Relaxed structures: P42/mnm CrO2(100) on P42/mnm TiO2(100)

1 cell of CrO2(100) on 1 of TiO2(100), with [001] along [001]; the film is strained by +4.1% and +1.5% in the plane and −3.1% along its normal. The learned potential PET-MAD placed the film on the substrate, for up to three pairs of terminations. DFT then relaxed up to 6 Å on each side of the interface, with the rest of the substrate held and the rest of the film rigid, and the same atoms of each slab alone.

The strained slab of P42/mnm CrO2(100) alone (6 Cr and 12 O atoms), relaxed in r2SCAN+rVV10:
18
Lattice="2.9574 0 0 0 4.5875 0 0 0 25.6" pbc="T T F"
O 2.956 1.755 6.579
Cr 1.478 2.227 7.524
O 0.003 3.323 8.266
O 1.48 0.935 8.72
Cr 0.003 0.027 9.631
O 1.481 3.75 10.452
O 0.003 1.456 10.876
Cr 1.481 2.32 11.75
O 0.003 3.217 12.575
O 1.482 0.923 13.025
Cr 0.003 0.018 13.868
O 1.482 3.7 14.711
O 0.003 1.406 15.16
Cr 1.482 2.312 16.003
O 0.003 3.217 16.846
O 1.482 0.923 17.295
Cr 0.003 0.018 18.138
O 1.482 3.7 18.981
